Relaxed structures: F-43m CdSe(110) on Fm-3m SnTe(100)

3 cells of CdSe(110) on 4 of SnTe(100), with [001] along [001]; the film is strained by +3.7% and −2.2% in the plane and −1.2% along its normal. The learned potential PET-MAD placed the film on the substrate, for up to three pairs of terminations. DFT then relaxed up to 6 Å on each side of the interface, with the rest of the substrate held and the rest of the film rigid, and the same atoms of each slab alone.

The interface (33 Cd, 33 Se, 28 Sn and 28 Te atoms), relaxed in r2SCAN+rVV10:
122
Lattice="4.4811 4.4811 0 -8.9622 8.9622 0 0 0 57.6" pbc="T T F"
Te 2.231 2.232 7.133
Te -2.25 6.713 7.133
Te 2.231 6.713 7.133
Te -2.25 11.195 7.133
Sn 0 0.02 7.237
Sn -4.481 4.501 7.237
Sn 0 4.501 7.237
Sn -4.481 8.982 7.237
Sn 2.232 2.244 10.155
Te -0.016 4.472 10.22
Te 4.465 4.472 10.22
Sn -2.249 6.725 10.155
Sn 2.232 6.725 10.155
Te -4.497 8.953 10.22
Te -0.016 8.953 10.22
Sn -2.249 11.206 10.155
Sn 0 0 13.454
Te -2.241 2.241 13.454
Te 2.24 2.24 13.454
Sn -4.481 4.481 13.454
Sn 0 4.481 13.454
Te -6.722 6.722 13.454
Te -2.24 6.722 13.454
Sn -4.481 8.962 13.454
Te 0 0 16.623
Sn -2.24 2.24 16.623
Sn 2.24 2.24 16.623
Te -4.481 4.481 16.623
Te 0 4.481 16.623
Sn -6.722 6.722 16.623
Sn -2.24 6.722 16.623
Te -4.481 8.962 16.623
Sn 0 0 19.791
Te -2.241 2.241 19.791
Te 2.24 2.24 19.791
Sn -4.481 4.481 19.791
Sn 0 4.481 19.791
Te -6.722 6.722 19.791
Te -2.24 6.722 19.791
Sn -4.481 8.962 19.791
Te -0.007 0.03 22.969
Sn -2.218 2.259 23.024
Te -4.466 4.505 22.979
Sn -6.665 6.748 23.005
Sn -2.26 6.697 22.987
Te -4.445 9.014 22.966
Sn -6.724 11.147 22.985
Te 0.047 4.546 23.21
Te -6.667 6.793 25.919
Te -2.189 2.292 25.983
Sn -4.488 8.839 25.956
Sn -4.535 13.309 26.116
Sn -0.052 4.227 26.208
Sn -0.007 8.78 26.228
Te -6.736 11.149 26.219
Te -2.303 6.721 26.265
Se 3.247 4.642 28.965
Se 0.167 7.717 29.003
Se -3.054 10.373 29.028
Cd 0.691 5.159 29.074
Cd -2.454 7.841 29.138
Cd -5.569 11.009 29.19
Se -0.586 3.872 31.024
Cd -6.379 7.041 31.049
Se -3.729 6.766 31.147
Se -6.678 9.693 31.147
Cd -0.291 1.239 31.157
Cd -3.207 4.199 31.182
Se 3.067 4.548 33.245
Cd 0.451 4.914 33.238
Se 0.082 7.533 33.244
Cd -2.55 7.91 33.23
Cd -5.529 10.877 33.226
Se -2.919 10.517 33.279
Cd -0.301 1.181 35.37
Se -0.662 3.807 35.37
Cd -3.288 4.168 35.37
Se -3.65 6.794 35.37
Cd -6.275 7.155 35.37
Se -6.637 9.782 35.37
Se 3.072 4.554 37.505
Cd 0.446 4.915 37.505
Se 0.084 7.541 37.505
Cd -2.541 7.902 37.505
Se -2.903 10.528 37.505
Cd -5.529 10.89 37.505
Cd -0.301 1.181 39.64
Se -0.662 3.807 39.64
Cd -3.288 4.168 39.64
Se -3.65 6.794 39.64
Cd -6.275 7.155 39.64
Se -6.637 9.782 39.64
Se 3.072 4.554 41.775
Cd 0.446 4.915 41.775
Se 0.084 7.541 41.775
Cd -2.541 7.902 41.775
Se -2.903 10.528 41.775
Cd -5.529 10.89 41.775
Cd -0.301 1.181 43.911
Se -0.662 3.807 43.911
Cd -3.288 4.168 43.911
Se -3.65 6.794 43.911
Cd -6.275 7.155 43.911
Se -6.637 9.782 43.911
Cd 0.489 4.942 45.983
Cd -2.498 7.929 45.983
Cd -5.486 10.917 45.983
Se 3.112 4.581 46.082
Se 0.125 7.568 46.082
Se -2.862 10.555 46.082
Se -0.635 3.812 48.118
Se -3.623 6.799 48.118
Se -6.61 9.787 48.118
Cd -0.271 1.189 48.296
Cd -3.258 4.176 48.296
Cd -6.246 7.163 48.296
Cd 0.804 5.237 49.725
Cd -2.183 8.225 49.725
Cd -5.17 11.212 49.725
Se 3.194 4.641 50.476
Se 0.207 7.628 50.476
Se -2.78 10.616 50.476

The strained slab of F-43m CdSe(110) alone (33 Cd and 33 Se atoms), relaxed in r2SCAN+rVV10:
66
Lattice="4.4811 4.4811 0 -8.9622 8.9622 0 0 0 35.84" pbc="T T F"
Se 3.204 4.657 7.085
Se 0.216 7.644 7.086
Se -2.771 10.632 7.085
Cd 0.812 5.252 7.836
Cd -2.175 8.239 7.836
Cd -5.162 11.227 7.836
Cd -0.263 1.204 9.264
Cd -3.25 4.191 9.265
Cd -6.238 7.178 9.264
Se -0.628 3.826 9.443
Se -3.616 6.812 9.444
Se -6.604 9.8 9.444
Se 3.119 4.594 11.477
Se 0.131 7.581 11.477
Se -2.856 10.569 11.477
Cd 0.496 4.955 11.577
Cd -2.492 7.943 11.577
Cd -5.479 10.93 11.577
Cd -0.294 1.194 13.649
Se -0.656 3.82 13.649
Cd -3.281 4.182 13.649
Se -3.643 6.808 13.649
Cd -6.269 7.169 13.649
Se -6.631 9.795 13.649
Se 3.078 4.567 15.784
Cd 0.453 4.928 15.784
Se 0.091 7.554 15.784
Cd -2.535 7.916 15.784
Se -2.896 10.542 15.784
Cd -5.522 10.903 15.784
Cd -0.294 1.194 17.92
Se -0.656 3.82 17.92
Cd -3.281 4.182 17.92
Se -3.643 6.808 17.92
Cd -6.269 7.169 17.92
Se -6.631 9.795 17.92
Se 3.078 4.567 20.055
Cd 0.453 4.928 20.055
Se 0.091 7.554 20.055
Cd -2.535 7.916 20.055
Se -2.896 10.542 20.055
Cd -5.522 10.903 20.055
Cd -0.294 1.194 22.19
Se -0.656 3.82 22.19
Cd -3.281 4.182 22.19
Se -3.643 6.808 22.19
Cd -6.269 7.169 22.19
Se -6.631 9.795 22.19
Cd 0.496 4.955 24.262
Cd -2.492 7.943 24.262
Cd -5.479 10.93 24.262
Se 3.119 4.594 24.361
Se 0.132 7.581 24.361
Se -2.856 10.569 24.361
Se -0.629 3.825 26.398
Se -3.616 6.813 26.398
Se -6.603 9.8 26.398
Cd -0.264 1.202 26.576
Cd -3.252 4.189 26.576
Cd -6.239 7.177 26.576
Cd 0.811 5.251 28.005
Cd -2.176 8.238 28.005
Cd -5.164 11.225 28.005
Se 3.201 4.654 28.755
Se 0.214 7.642 28.755
Se -2.774 10.629 28.755
